Relaxed structures from a DFT study of these cases:
- a 2-atom Mo cluster on a free monolayer of MoS2, with one top S in 16 missing
- a single Mo adatom on a free monolayer of MoS2, with one top S in 16 missing
- a 3-atom Mo cluster on a free monolayer of MoS2, with one top S in 16 missing
- a 4-atom Mo cluster on a free monolayer of MoS2, with one top S in 16 missing
- a 5-atom Mo cluster on a free monolayer of MoS2, with one top S in 16 missing
- a 6-atom Mo cluster on a free monolayer of MoS2, with one top S in 16 missing

They can include metastable forms and reference structures, such as a clean host or a free molecule. Learned potentials proposed many of the starting structures, and made any amorphous part.

A slab (Mo17S31, net moment 2 μB), relaxed in r2SCAN+rVV10 with the first atom held:
48
Lattice="12.6927 0 0 -6.3464 10.9922 0 0 0 21.7" pbc="T T F"
S 1.587 0.916 2.052
S 11.09 0.941 2.037
S 4.719 6.344 2.049
S 3.103 9.095 2.034
S 6.341 9.12 1.959
S 4.758 0.879 2.124
S 7.923 0.878 2.128
S 3.168 3.622 2.106
S 6.34 3.62 2.125
S 9.489 3.626 2.126
S -0.02 3.655 2.088
S -1.602 6.376 2.105
S 1.544 6.365 2.086
S 7.938 6.362 2.071
S -3.166 9.117 2.072
S -0.021 9.138 2.124
Mo 4.767 10.025 3.489
Mo 0 1.806 3.614
Mo -3.199 7.3 3.642
Mo 3.155 7.275 3.611
Mo 6.308 7.327 3.55
Mo -4.815 10.042 3.554
Mo 3.158 1.791 3.658
Mo 6.339 1.793 3.687
Mo 9.521 1.784 3.669
Mo -1.605 4.546 3.664
Mo 1.571 4.544 3.652
Mo 4.749 4.548 3.658
Mo 7.91 4.559 3.675
Mo -0.019 7.294 3.663
Mo -1.617 10.041 3.673
Mo 1.589 10.033 3.667
S 1.527 0.819 5.175
S 11.188 0.781 5.167
S 4.734 0.877 5.23
S 7.941 0.867 5.23
S -0.011 3.618 5.198
S 3.156 3.63 5.214
S 6.329 3.642 5.231
S 9.507 3.627 5.226
S -1.616 6.385 5.211
S 1.582 6.378 5.197
S 4.773 6.449 5.174
S 7.861 6.477 5.189
S -3.298 9.126 5.189
S -0.013 9.123 5.224
S 3.287 9.09 5.164
Mo 6.143 9.216 5.486

A slab (Mo17S31, net moment 2 μB), relaxed in r2SCAN+rVV10 with the first atom held:
48
Lattice="12.6927 0 0 -6.3464 10.9922 0 0 0 21.7" pbc="T T F"
S 1.587 0.916 2.052
S 7.976 6.332 2.034
S -3.119 9.099 2.033
S 6.34 9.121 1.954
S 4.756 0.88 2.126
S 7.921 0.881 2.12
S 11.095 0.898 2.061
S 0.006 3.633 2.095
S 3.188 3.613 2.131
S 6.339 3.621 2.125
S 9.512 3.611 2.11
S 4.724 6.349 2.052
S -1.556 6.352 2.08
S 1.58 6.36 2.095
S 0.006 9.13 2.11
S 3.147 9.115 2.061
Mo 6.366 7.316 3.512
Mo -4.776 10.002 3.51
Mo -0.012 1.786 3.627
Mo -3.16 7.278 3.602
Mo 3.171 7.298 3.627
Mo 4.792 10.016 3.558
Mo 3.158 1.772 3.674
Mo 6.341 1.793 3.686
Mo 9.522 1.78 3.661
Mo -1.585 4.534 3.653
Mo 1.589 4.536 3.664
Mo 7.932 4.546 3.657
Mo 4.767 4.56 3.674
Mo 0.005 7.286 3.653
Mo -1.595 10.03 3.657
Mo 1.596 10.037 3.661
S 1.498 0.762 5.178
S 11.149 0.796 5.179
S 4.743 0.86 5.229
S 7.942 0.868 5.227
S -0.003 3.606 5.203
S 3.173 3.622 5.226
S 6.35 3.643 5.229
S 9.522 3.623 5.214
S -1.594 6.374 5.19
S 1.599 6.38 5.203
S 4.812 6.501 5.178
S 7.907 6.468 5.162
S -3.272 9.091 5.161
S 0 9.115 5.215
S 3.262 9.12 5.179
Mo 6.5 9.033 5.484

A slab (Mo17S31, net moment 2 μB), relaxed in PBEsol with the first atom held:
48
Lattice="12.6927 0 0 -6.3464 10.9922 0 0 0 21.7" pbc="T T F"
S 1.587 0.916 2.052
S 6.338 9.121 1.942
S 11.083 0.97 2.013
S 3.076 9.088 2.013
S 4.751 0.883 2.126
S 7.915 0.882 2.124
S 3.165 3.624 2.108
S 6.332 3.623 2.127
S 9.48 3.634 2.123
S -0.025 3.667 2.08
S 4.72 6.344 2.051
S -1.611 6.382 2.101
S 1.533 6.366 2.08
S 7.927 6.368 2.076
S -3.178 9.123 2.077
S -0.032 9.144 2.122
Mo 4.746 10.039 3.436
Mo 6.298 7.342 3.547
Mo -4.836 10.044 3.55
Mo -0.003 1.814 3.594
Mo 1.565 4.548 3.64
Mo -3.204 7.303 3.636
Mo 3.149 7.274 3.594
Mo 3.151 1.794 3.653
Mo 6.333 1.796 3.68
Mo 9.518 1.79 3.653
Mo -1.611 4.552 3.651
Mo 4.743 4.552 3.653
Mo 7.903 4.564 3.667
Mo -0.026 7.298 3.651
Mo -1.626 10.045 3.667
Mo 1.584 10.033 3.653
S 11.195 0.769 5.129
S 3.306 9.09 5.129
S 1.51 0.819 5.159
S 4.727 0.88 5.216
S 7.94 0.868 5.208
S -0.017 3.62 5.175
S 3.148 3.634 5.198
S 6.324 3.645 5.216
S 9.503 3.629 5.205
S -1.62 6.388 5.193
S 1.578 6.383 5.175
S 4.767 6.463 5.159
S 7.855 6.478 5.169
S -3.307 9.13 5.169
S -0.016 9.126 5.205
Mo 6.045 9.279 5.434

A slab (Mo17S31, net moment 2 μB), relaxed in rev-vdW-DF2 with the first atom held:
48
Lattice="12.6927 0 0 -6.3464 10.9922 0 0 0 21.7" pbc="T T F"
S 1.587 0.916 2.052
S 6.338 9.125 1.948
S 11.088 0.947 2.029
S 4.722 6.349 2.05
S 3.101 9.1 2.028
S 4.755 0.883 2.122
S 7.92 0.883 2.122
S 3.169 3.625 2.107
S 6.337 3.625 2.123
S 9.488 3.631 2.12
S -0.018 3.659 2.082
S -1.599 6.379 2.097
S 1.545 6.369 2.082
S 7.936 6.366 2.067
S -3.168 9.122 2.068
S -0.022 9.143 2.119
Mo 4.764 10.032 3.496
Mo -0.003 1.81 3.62
Mo -3.195 7.301 3.646
Mo 3.155 7.281 3.619
Mo 6.311 7.34 3.561
Mo -4.824 10.038 3.564
Mo 3.156 1.793 3.67
Mo 6.337 1.797 3.695
Mo 9.521 1.79 3.673
Mo 1.572 4.548 3.66
Mo -1.605 4.551 3.669
Mo 4.749 4.554 3.669
Mo 7.91 4.564 3.682
Mo -0.019 7.298 3.668
Mo -1.618 10.044 3.681
Mo 1.588 10.036 3.672
S 1.517 0.816 5.197
S 11.185 0.786 5.183
S 7.941 0.871 5.246
S -0.012 3.621 5.216
S 3.155 3.634 5.235
S 9.508 3.631 5.242
S -1.615 6.388 5.227
S 1.583 6.383 5.215
S 4.776 6.463 5.196
S 7.867 6.479 5.205
S -3.297 9.124 5.206
S -0.012 9.126 5.241
S 3.288 9.096 5.182
S 4.732 0.879 5.251
S 6.329 3.646 5.25
Mo 6.142 9.224 5.487

A slab (Mo18S31), relaxed in r2SCAN+rVV10 with the first atom held:
49
Lattice="12.6927 0 0 -6.3464 10.9922 0 0 0 21.7" pbc="T T F"
S 1.587 0.916 2.052
S 4.742 6.366 2.044
S 6.346 9.132 2.009
S 4.752 0.897 2.122
S 7.92 0.898 2.115
S 11.082 0.875 2.072
S 3.163 3.644 2.11
S 6.336 3.641 2.111
S 9.499 3.635 2.104
S -0.025 3.65 2.085
S -1.609 6.391 2.089
S 1.562 6.391 2.084
S 7.919 6.38 2.059
S -3.181 9.139 2.056
S -0.01 9.147 2.099
S 3.173 9.159 2.07
Mo -0.019 1.801 3.623
Mo 3.148 1.808 3.649
Mo 1.558 4.563 3.646
Mo -3.209 7.314 3.627
Mo -0.019 7.309 3.645
Mo 3.176 7.312 3.617
Mo 6.29 7.328 3.552
Mo 4.815 10.013 3.591
Mo -4.808 10.073 3.552
Mo 6.341 1.821 3.674
Mo 9.515 1.798 3.659
Mo -1.607 4.561 3.651
Mo 4.757 4.573 3.658
Mo 7.915 4.568 3.655
Mo -1.613 10.043 3.65
Mo 1.587 10.055 3.656
S 1.495 0.815 5.194
S 11.138 0.822 5.18
S 4.758 0.872 5.224
S 7.938 0.888 5.22
S -0.024 3.63 5.193
S 9.508 3.646 5.212
S 3.151 3.677 5.216
S 6.339 3.662 5.223
S -1.622 6.404 5.194
S 1.579 6.408 5.185
S 4.774 6.471 5.182
S 7.859 6.466 5.164
S -3.282 9.145 5.162
S -0.013 9.128 5.207
S 3.249 9.126 5.177
Mo 3.083 1.783 6.969
Mo 3.103 1.767 8.97

A slab (Mo18S31, net moment 2 μB), relaxed in r2SCAN+rVV10 with the first atom held:
49
Lattice="12.6927 0 0 -6.3464 10.9922 0 0 0 21.7" pbc="T T F"
S 1.587 0.916 2.052
S -3.142 9.066 2.035
S 3.108 9.066 2.035
S 4.748 0.887 2.106
S 7.911 0.887 2.106
S 11.072 0.916 2.052
S -0.017 3.62 2.105
S 3.182 3.622 2.129
S 6.329 3.636 2.136
S 9.477 3.623 2.129
S -1.598 6.34 2.094
S 1.564 6.339 2.094
S -0.017 9.104 2.08
S 6.329 9.101 2.069
S 4.767 6.38 2.152
S 7.892 6.38 2.152
Mo -4.734 10.043 3.531
Mo 4.7 10.043 3.531
Mo -0.017 1.768 3.63
Mo -0.017 7.271 3.645
Mo -1.598 10.024 3.63
Mo 1.564 10.024 3.63
Mo 3.158 1.777 3.669
Mo 6.329 1.79 3.676
Mo 9.501 1.777 3.668
Mo -1.605 4.524 3.667
Mo 1.571 4.524 3.667
Mo 4.753 4.54 3.697
Mo 7.906 4.54 3.696
Mo -3.164 7.28 3.653
Mo 3.13 7.28 3.653
Mo 6.329 7.356 3.711
S 1.525 0.787 5.204
S 4.743 0.848 5.211
S 7.916 0.848 5.211
S 11.133 0.788 5.203
S -0.017 3.588 5.206
S 3.148 3.604 5.233
S 9.511 3.604 5.233
S -1.585 6.362 5.212
S 1.551 6.362 5.212
S -3.228 9.119 5.163
S -0.017 9.11 5.194
S 3.195 9.119 5.163
S 6.33 3.615 5.256
S 4.696 6.422 5.254
S 7.962 6.423 5.254
Mo 6.328 9.604 5.642
Mo 6.329 7.702 6.589

A slab (Mo18S31), relaxed in r2SCAN+rVV10 with the first atom held:
49
Lattice="12.6927 0 0 -6.3464 10.9922 0 0 0 21.7" pbc="T T F"
S 1.587 0.916 2.052
S 6.341 9.133 2.019
S 4.758 0.899 2.117
S 7.926 0.89 2.131
S 11.08 0.87 2.089
S 3.16 3.646 2.103
S 6.334 3.639 2.133
S 9.502 3.633 2.133
S -0.022 3.653 2.099
S -1.602 6.399 2.105
S 1.562 6.397 2.097
S 4.73 6.372 2.051
S 7.917 6.386 2.088
S -3.171 9.146 2.068
S 0 9.149 2.116
S 3.174 9.159 2.088
Mo -0.012 1.796 3.632
Mo -3.195 7.329 3.642
Mo 3.17 7.315 3.635
Mo 6.27 7.333 3.566
Mo 4.818 10.012 3.61
Mo -4.808 10.082 3.557
Mo 3.154 1.812 3.655
Mo 6.34 1.799 3.685
Mo 9.514 1.785 3.682
Mo -1.596 4.572 3.667
Mo 1.571 4.563 3.654
Mo 4.733 4.577 3.66
Mo 7.914 4.572 3.662
Mo -0.014 7.313 3.665
Mo -1.604 10.058 3.658
Mo 1.593 10.052 3.678
S 1.53 0.843 5.186
S 11.159 0.812 5.196
S 4.73 0.885 5.221
S 7.932 0.879 5.242
S -0.007 3.63 5.2
S 3.145 3.647 5.214
S 6.301 3.645 5.233
S 9.534 3.634 5.237
S -1.615 6.412 5.211
S 1.584 6.401 5.203
S 4.758 6.459 5.194
S 7.852 6.514 5.187
S -0.014 9.138 5.225
S 3.253 9.125 5.197
S -3.271 9.169 5.171
Mo 7.923 4.662 6.967
Mo 7.918 4.713 8.967

A slab (Mo18S31), relaxed in r2SCAN+rVV10 with the first atom held:
49
Lattice="12.6927 0 0 -6.3464 10.9922 0 0 0 21.7" pbc="T T F"
S 1.587 0.916 2.052
S 4.733 6.368 2.04
S 6.339 9.129 2.008
S 4.746 0.904 2.109
S 7.919 0.899 2.117
S 11.078 0.875 2.086
S 3.163 3.644 2.095
S 6.329 3.64 2.108
S 9.492 3.636 2.1
S -0.024 3.658 2.092
S -1.613 6.4 2.087
S 1.565 6.398 2.083
S 7.914 6.378 2.054
S -3.192 9.151 2.058
S -0.011 9.154 2.101
S 3.177 9.162 2.074
Mo 6.289 7.32 3.547
Mo -0.012 1.801 3.613
Mo -1.624 4.57 3.646
Mo 1.582 4.568 3.644
Mo -3.218 7.322 3.622
Mo -0.021 7.314 3.643
Mo 3.175 7.315 3.618
Mo 4.825 10.009 3.599
Mo -4.833 10.082 3.553
Mo -1.616 10.061 3.646
Mo 3.152 1.821 3.657
Mo 6.329 1.815 3.669
Mo 9.505 1.812 3.665
Mo 4.741 4.571 3.651
Mo 7.908 4.569 3.651
Mo 1.589 10.058 3.658
S 1.539 0.836 5.192
S 11.125 0.817 5.194
S 4.736 0.891 5.212
S 7.921 0.891 5.22
S -0.021 3.667 5.187
S 3.155 3.656 5.212
S 6.326 3.661 5.214
S 9.498 3.656 5.216
S -1.63 6.416 5.187
S 1.585 6.412 5.184
S 4.768 6.46 5.178
S 7.854 6.467 5.16
S -0.019 9.139 5.205
S 3.248 9.123 5.178
S -3.288 9.153 5.152
Mo -0.017 1.833 7.007
Mo -0.017 1.947 8.995

A slab (Mo18S31), relaxed in r2SCAN+rVV10 with the first atom held:
49
Lattice="12.6927 0 0 -6.3464 10.9922 0 0 0 21.7" pbc="T T F"
S 1.587 0.916 2.052
S -3.087 9.031 2.048
S 6.346 8.97 2.02
S 4.839 0.806 2.141
S 4.707 6.222 2.087
S 8.052 6.25 2.124
S 0.118 8.98 2.142
S 7.991 0.784 2.229
S 11.133 0.755 2.207
S 3.198 3.524 2.179
S 6.414 3.517 2.204
S 9.548 3.522 2.248
S -0.025 3.55 2.222
S 1.591 6.249 2.19
S -1.584 6.306 2.23
S 3.236 9.02 2.19
Mo 6.386 7.13 3.537
Mo -4.718 9.99 3.451
Mo -1.5 9.933 3.622
Mo 0.018 1.681 3.733
Mo 3.207 1.669 3.689
Mo 4.798 4.433 3.718
Mo 3.199 7.179 3.714
Mo -3.169 7.322 3.733
Mo 4.884 9.87 3.722
Mo 6.388 1.685 3.768
Mo 9.57 1.678 3.794
Mo 1.608 4.428 3.752
Mo -1.586 4.481 3.798
Mo 7.957 4.47 3.764
Mo 0.03 7.194 3.751
Mo 1.653 9.928 3.752
S 4.842 6.329 5.208
S 1.637 0.712 5.264
S 4.742 0.673 5.3
S 11.204 0.684 5.309
S 7.976 0.755 5.327
S 0.019 3.52 5.311
S 3.219 3.495 5.272
S 6.365 3.536 5.307
S 9.535 3.543 5.343
S 1.624 6.266 5.292
S -1.611 6.39 5.318
S 7.944 6.444 5.314
S 0.007 9.025 5.275
S 3.295 8.984 5.294
Mo 7.026 8.651 5.52
Mo -3.397 9.726 5.622
S -4.22 8.745 7.486

A slab (Mo18S31, net moment 2 μB), relaxed in PBEsol with the first atom held:
49
Lattice="12.6927 0 0 -6.3464 10.9922 0 0 0 21.7" pbc="T T F"
S 1.587 0.916 2.052
S -3.136 9.049 2.03
S 3.088 9.049 2.03
S 4.742 0.881 2.115
S 7.902 0.881 2.115
S 11.058 0.916 2.052
S -0.024 3.609 2.109
S 3.182 3.612 2.138
S 6.322 3.626 2.147
S 9.463 3.612 2.138
S -1.602 6.323 2.094
S 1.554 6.322 2.094
S -0.024 9.093 2.084
S 6.322 9.092 2.059
S 4.762 6.369 2.153
S 7.883 6.369 2.153
Mo -4.729 10.034 3.51
Mo 4.681 10.034 3.51
Mo -0.024 1.754 3.622
Mo -3.166 7.267 3.646
Mo -0.024 7.258 3.639
Mo 3.118 7.267 3.646
Mo -1.604 10.012 3.627
Mo 1.556 10.012 3.627
Mo 3.151 1.767 3.67
Mo 6.322 1.781 3.679
Mo 9.494 1.767 3.67
Mo -1.613 4.511 3.664
Mo 1.565 4.511 3.664
Mo 4.749 4.536 3.697
Mo 7.896 4.536 3.697
Mo 6.322 7.35 3.693
S -3.238 9.105 5.147
S 3.19 9.104 5.146
S 1.511 0.766 5.186
S 4.737 0.835 5.204
S 7.909 0.835 5.203
S 11.134 0.766 5.186
S -0.024 3.572 5.192
S 3.143 3.596 5.225
S 9.502 3.596 5.225
S -1.589 6.349 5.199
S 1.541 6.349 5.199
S -0.024 9.098 5.182
S 6.322 3.608 5.25
S 4.68 6.434 5.255
S 7.965 6.434 5.255
Mo 6.322 9.585 5.551
Mo 6.322 7.677 6.488

A slab (Mo18S31, net moment 2 μB), relaxed in rev-vdW-DF2 with the first atom held:
49
Lattice="12.6927 0 0 -6.3464 10.9922 0 0 0 21.7" pbc="T T F"
S 1.587 0.916 2.052
S -3.142 9.062 2.034
S 3.104 9.062 2.034
S 4.747 0.886 2.109
S 7.907 0.885 2.109
S 11.067 0.916 2.052
S -0.019 3.617 2.107
S 3.184 3.62 2.132
S 6.327 3.631 2.139
S 9.471 3.62 2.132
S -1.6 6.335 2.093
S 1.562 6.335 2.093
S -0.019 9.103 2.082
S 6.327 9.099 2.065
S 4.768 6.379 2.154
S 7.886 6.379 2.154
Mo -4.734 10.041 3.54
Mo 4.695 10.041 3.541
Mo -0.019 1.763 3.641
Mo -1.601 10.021 3.644
Mo 1.563 10.021 3.644
Mo 3.155 1.774 3.683
Mo 6.327 1.788 3.692
Mo 9.499 1.774 3.683
Mo -1.608 4.52 3.68
Mo 1.57 4.52 3.68
Mo 4.754 4.54 3.71
Mo 7.901 4.54 3.71
Mo -3.165 7.276 3.665
Mo -0.019 7.268 3.657
Mo 3.126 7.276 3.665
Mo 6.327 7.357 3.722
S 1.521 0.786 5.229
S 4.741 0.845 5.238
S 7.914 0.845 5.238
S 11.134 0.786 5.229
S -0.019 3.584 5.229
S -1.585 6.358 5.237
S 1.547 6.358 5.237
S -3.232 9.114 5.188
S -0.019 9.107 5.219
S 3.193 9.114 5.188
S 3.148 3.602 5.258
S 6.327 3.614 5.283
S 9.507 3.602 5.258
S 4.683 6.428 5.292
S 7.971 6.428 5.292
Mo 6.327 9.587 5.623
Mo 6.327 7.681 6.569

A slab (Mo18S31), relaxed in PBEsol with the first atom held:
49
Lattice="12.6927 0 0 -6.3464 10.9922 0 0 0 21.7" pbc="T T F"
S 1.587 0.916 2.052
S 4.735 6.388 2.047
S 6.332 9.143 2.03
S 4.754 0.91 2.111
S 7.926 0.903 2.12
S 11.075 0.891 2.075
S 6.334 3.65 2.122
S 9.505 3.646 2.12
S -0.018 3.672 2.085
S 3.161 3.656 2.091
S -1.603 6.419 2.094
S 1.57 6.418 2.087
S 7.919 6.391 2.072
S -3.192 9.172 2.071
S -0.004 9.165 2.106
S 3.179 9.179 2.084
Mo -0.013 1.815 3.61
Mo 3.152 1.824 3.641
Mo -1.595 4.589 3.645
Mo 1.575 4.581 3.632
Mo 4.735 4.588 3.64
Mo 7.92 4.582 3.644
Mo -3.204 7.342 3.624
Mo -0.012 7.329 3.644
Mo 3.178 7.333 3.618
Mo 6.302 7.326 3.552
Mo -4.83 10.093 3.567
Mo -1.608 10.07 3.645
Mo 4.82 10.064 3.598
Mo 6.34 1.812 3.667
Mo 9.514 1.804 3.664
Mo 1.591 10.066 3.66
S 11.16 0.85 5.178
S 1.523 0.866 5.166
S 4.729 0.898 5.197
S 7.931 0.894 5.216
S -0.004 3.649 5.169
S 3.145 3.663 5.186
S 6.303 3.656 5.206
S 9.537 3.651 5.21
S -1.616 6.428 5.18
S 1.59 6.418 5.175
S 4.771 6.466 5.161
S 7.861 6.512 5.172
S -3.275 9.181 5.152
S -0.014 9.151 5.199
S 3.253 9.15 5.167
Mo 7.921 4.654 6.912
Mo 7.923 4.622 8.857

A slab (Mo18S31), relaxed in rev-vdW-DF2 with the first atom held:
49
Lattice="12.6927 0 0 -6.3464 10.9922 0 0 0 21.7" pbc="T T F"
S 1.587 0.916 2.052
S 4.74 6.391 2.044
S 6.334 9.144 2.011
S 4.755 0.91 2.11
S 7.927 0.904 2.117
S 11.08 0.894 2.071
S 6.335 3.649 2.114
S 9.509 3.647 2.112
S -0.014 3.673 2.084
S 3.164 3.656 2.092
S -1.599 6.42 2.09
S 1.573 6.418 2.086
S 7.92 6.392 2.061
S -3.189 9.174 2.066
S -0.003 9.167 2.105
S 3.182 9.178 2.08
Mo -0.011 1.817 3.629
Mo -3.205 7.343 3.635
Mo 3.182 7.335 3.634
Mo 6.311 7.338 3.565
Mo -4.838 10.085 3.583
Mo 4.83 10.062 3.609
Mo 3.154 1.823 3.661
Mo 6.343 1.814 3.683
Mo 9.516 1.806 3.679
Mo -1.594 4.59 3.661
Mo 1.579 4.582 3.653
Mo 4.741 4.589 3.656
Mo 7.921 4.582 3.653
Mo -0.01 7.331 3.662
Mo -1.607 10.071 3.664
Mo 1.594 10.068 3.676
S 11.161 0.848 5.214
S 1.523 0.859 5.203
S 4.733 0.9 5.237
S -0.004 3.652 5.207
S 3.151 3.664 5.225
S 6.313 3.661 5.239
S 9.532 3.655 5.241
S -1.617 6.431 5.214
S 1.593 6.421 5.213
S 4.779 6.473 5.194
S 7.864 6.508 5.202
S -3.28 9.177 5.188
S -0.012 9.152 5.237
S 3.262 9.152 5.201
S 7.934 0.895 5.252
Mo 7.925 4.663 7.034
Mo 7.933 4.635 8.983

A slab (Mo19S31, net moment 2 μB), relaxed in r2SCAN+rVV10 with the first atom held:
50
Lattice="12.6927 0 0 -6.3464 10.9922 0 0 0 21.7" pbc="T T F"
S 1.587 0.916 2.052
S -3.062 8.967 2.053
S 6.351 9.034 2.135
S 4.789 0.804 2.158
S 7.951 0.795 2.204
S 11.1 0.783 2.192
S 6.362 3.546 2.204
S 9.521 3.536 2.204
S 0.002 3.561 2.174
S 3.209 3.567 2.178
S -1.563 6.272 2.175
S 1.599 6.29 2.173
S 4.786 6.309 2.216
S 7.927 6.28 2.192
S 0.046 9.045 2.178
S 3.21 9.041 2.218
Mo -4.653 10.009 3.462
Mo -0.003 1.715 3.703
Mo 3.184 1.709 3.698
Mo -1.575 4.458 3.743
Mo 1.6 4.458 3.733
Mo -3.164 7.191 3.704
Mo 0.013 7.207 3.732
Mo 3.172 7.198 3.743
Mo -1.577 9.953 3.697
Mo 6.356 1.708 3.751
Mo 9.53 1.71 3.763
Mo 4.781 4.454 3.759
Mo 7.945 4.457 3.763
Mo 6.389 7.263 3.756
Mo 1.6 9.964 3.76
Mo 4.837 9.952 3.757
S 1.552 0.704 5.204
S -3.263 9.043 5.205
S 4.747 0.779 5.27
S 7.939 0.798 5.316
S 11.149 0.771 5.321
S 0.017 3.531 5.281
S 3.176 3.513 5.284
S 6.359 3.534 5.316
S 9.54 3.547 5.318
S -1.581 6.299 5.281
S 1.579 6.278 5.293
S 4.741 6.315 5.306
S 7.94 6.327 5.321
S -0.018 9.044 5.284
S 3.192 8.998 5.307
Mo 6.888 9.344 5.693
Mo 5.877 7.547 7.059
Mo 4.833 9.355 7.059

A slab (Mo19S31), relaxed in r2SCAN+rVV10 with the first atom held:
50
Lattice="12.6927 0 0 -6.3464 10.9922 0 0 0 21.7" pbc="T T F"
S 1.587 0.916 2.052
S 4.673 6.384 1.874
S 8.038 6.384 1.873
S 4.768 0.928 2.009
S 7.944 0.928 2.009
S 0.009 3.658 2.017
S 3.174 3.659 1.995
S 6.356 3.668 1.972
S 9.538 3.658 1.995
S -1.558 6.42 1.987
S 1.576 6.42 1.988
S -3.18 9.199 2.002
S 0.01 9.183 2.008
S 3.199 9.199 2.002
S 6.356 9.191 1.974
S 11.124 0.915 2.052
Mo 6.356 7.25 3.3
Mo 4.776 4.605 3.515
Mo 7.936 4.605 3.514
Mo -3.155 7.354 3.513
Mo 3.174 7.355 3.513
Mo 0.009 1.851 3.595
Mo 3.207 1.852 3.573
Mo 6.356 1.851 3.556
Mo 9.504 1.851 3.573
Mo -1.579 4.595 3.556
Mo 1.598 4.595 3.556
Mo 0.009 7.342 3.551
Mo -4.784 10.048 3.59
Mo 4.803 10.048 3.591
Mo -1.582 10.092 3.563
Mo 1.6 10.092 3.564
S 4.832 6.532 5.029
S 7.88 6.53 5.028
S 1.636 0.932 5.136
S 4.787 0.93 5.122
S 7.924 0.93 5.122
S 11.076 0.932 5.136
S 0.009 3.703 5.125
S 3.211 3.711 5.102
S 6.356 3.706 5.085
S 9.5 3.711 5.101
S -1.589 6.436 5.093
S 1.608 6.436 5.093
S -3.198 9.15 5.121
S 0.009 9.167 5.117
S 3.216 9.15 5.121
Mo 6.356 8.566 5.617
Mo 6.353 10.753 6.575
Mo 6.34 9.287 8.045

A slab (Mo19S31), relaxed in r2SCAN+rVV10 with the first atom held:
50
Lattice="12.6927 0 0 -6.3464 10.9922 0 0 0 21.7" pbc="T T F"
S 1.587 0.916 2.052
S 4.826 0.814 2.143
S -3.131 9.024 2.101
S 6.306 9.076 2.061
S 11.122 0.845 2.222
S 6.351 3.586 2.239
S 3.152 3.692 2.155
S -1.579 6.291 2.241
S 1.556 6.34 2.241
S 7.926 6.304 2.192
S 4.738 6.352 2.198
S 3.161 9.076 2.229
S 7.939 0.839 2.253
S -0.01 3.556 2.267
S 9.507 3.594 2.251
S 0 9.085 2.251
Mo -4.791 10.028 3.504
Mo 3.216 1.783 3.582
Mo -3.209 7.224 3.735
Mo 6.359 7.312 3.689
Mo -1.652 10.009 3.728
Mo 4.846 9.958 3.729
Mo 0.078 1.666 3.752
Mo 6.33 1.754 3.79
Mo 9.521 1.781 3.79
Mo -1.612 4.469 3.819
Mo 1.583 4.497 3.793
Mo 4.756 4.523 3.76
Mo 7.912 4.515 3.807
Mo -0.024 7.248 3.803
Mo 3.167 7.248 3.778
Mo 1.594 10.002 3.809
S 11.129 0.72 5.299
S 4.63 0.831 5.3
S 7.926 0.844 5.349
S 3.155 3.512 5.272
S 6.314 3.596 5.338
S -1.629 6.338 5.335
S 1.581 6.336 5.343
S 4.8 6.402 5.303
S 7.867 6.443 5.329
S -3.442 9.088 5.287
S -0.063 9.107 5.324
S 3.256 9.066 5.326
S 0.026 3.477 5.37
S 9.498 3.586 5.38
Mo 2.039 0.54 5.709
Mo 6.839 9.443 5.791
Mo 0.2 1.293 6.676
S -5.197 10.521 7.891

A slab (Mo19S31, net moment 2 μB), relaxed in PBEsol with the first atom held:
50
Lattice="12.6927 0 0 -6.3464 10.9922 0 0 0 21.7" pbc="T T F"
S 1.587 0.916 2.052
S -3.041 8.933 2.053
S 4.8 0.787 2.163
S 7.958 0.777 2.22
S 11.099 0.754 2.216
S 0.003 3.541 2.184
S 6.37 3.529 2.22
S 9.52 3.513 2.223
S 3.217 3.553 2.186
S -1.56 6.249 2.184
S 1.601 6.269 2.178
S 4.798 6.294 2.233
S 7.92 6.259 2.217
S 0.056 9.027 2.187
S 3.221 9.024 2.233
S 6.35 9.01 2.15
Mo -4.631 9.999 3.435
Mo -0.001 1.697 3.707
Mo 3.19 1.689 3.692
Mo -1.572 4.437 3.748
Mo 1.603 4.439 3.731
Mo -3.159 7.167 3.707
Mo 0.017 7.186 3.732
Mo 3.173 7.177 3.745
Mo -1.571 9.935 3.693
Mo 6.359 1.688 3.757
Mo 9.534 1.689 3.777
Mo 4.787 4.437 3.765
Mo 7.948 4.437 3.778
Mo 6.39 7.247 3.772
Mo 1.607 9.944 3.765
Mo 4.842 9.927 3.772
S 1.557 0.679 5.188
S -3.262 9.025 5.189
S 11.162 0.747 5.33
S 4.747 0.758 5.262
S 7.94 0.777 5.316
S 0.023 3.514 5.275
S 3.179 3.489 5.273
S 6.361 3.513 5.317
S 9.548 3.529 5.323
S -1.574 6.279 5.276
S 1.578 6.255 5.286
S 4.728 6.291 5.31
S 7.946 6.317 5.33
S -0.017 9.026 5.274
S 3.184 8.966 5.31
Mo 6.96 9.363 5.661
Mo 5.935 7.548 6.959
Mo 4.876 9.38 6.96

A slab (Mo19S31, net moment 2 μB), relaxed in rev-vdW-DF2 with the first atom held:
50
Lattice="12.6927 0 0 -6.3464 10.9922 0 0 0 21.7" pbc="T T F"
S 1.587 0.916 2.052
S -3.065 8.972 2.052
S 6.348 9.036 2.131
S 4.785 0.805 2.161
S 7.946 0.796 2.204
S 11.097 0.783 2.189
S 6.358 3.547 2.204
S 9.518 3.538 2.2
S 0.002 3.565 2.173
S 3.206 3.569 2.181
S -1.563 6.276 2.173
S 1.597 6.293 2.175
S 4.786 6.311 2.219
S 7.922 6.282 2.189
S 0.043 9.048 2.181
S 3.208 9.045 2.219
Mo -4.659 10.009 3.477
Mo -0.005 1.715 3.71
Mo 3.179 1.707 3.712
Mo 1.598 4.461 3.745
Mo -3.168 7.194 3.71
Mo 0.011 7.209 3.745
Mo -1.583 9.956 3.711
Mo 6.352 1.709 3.764
Mo 9.527 1.713 3.772
Mo -1.578 4.46 3.752
Mo 4.779 4.457 3.773
Mo 7.942 4.458 3.772
Mo 3.171 7.202 3.756
Mo 6.387 7.271 3.768
Mo 1.598 9.966 3.774
Mo 4.839 9.952 3.767
S 1.541 0.702 5.232
S -3.273 9.039 5.232
S 4.742 0.78 5.297
S 7.938 0.801 5.339
S 11.148 0.775 5.339
S 0.013 3.532 5.301
S 3.173 3.513 5.309
S 6.358 3.537 5.339
S 9.538 3.549 5.338
S -1.586 6.302 5.301
S 1.577 6.281 5.319
S 4.74 6.32 5.328
S 7.94 6.331 5.339
S -0.022 9.047 5.309
S 3.193 9.001 5.329
Mo 6.885 9.346 5.715
Mo 5.88 7.545 7.093
Mo 4.825 9.369 7.095
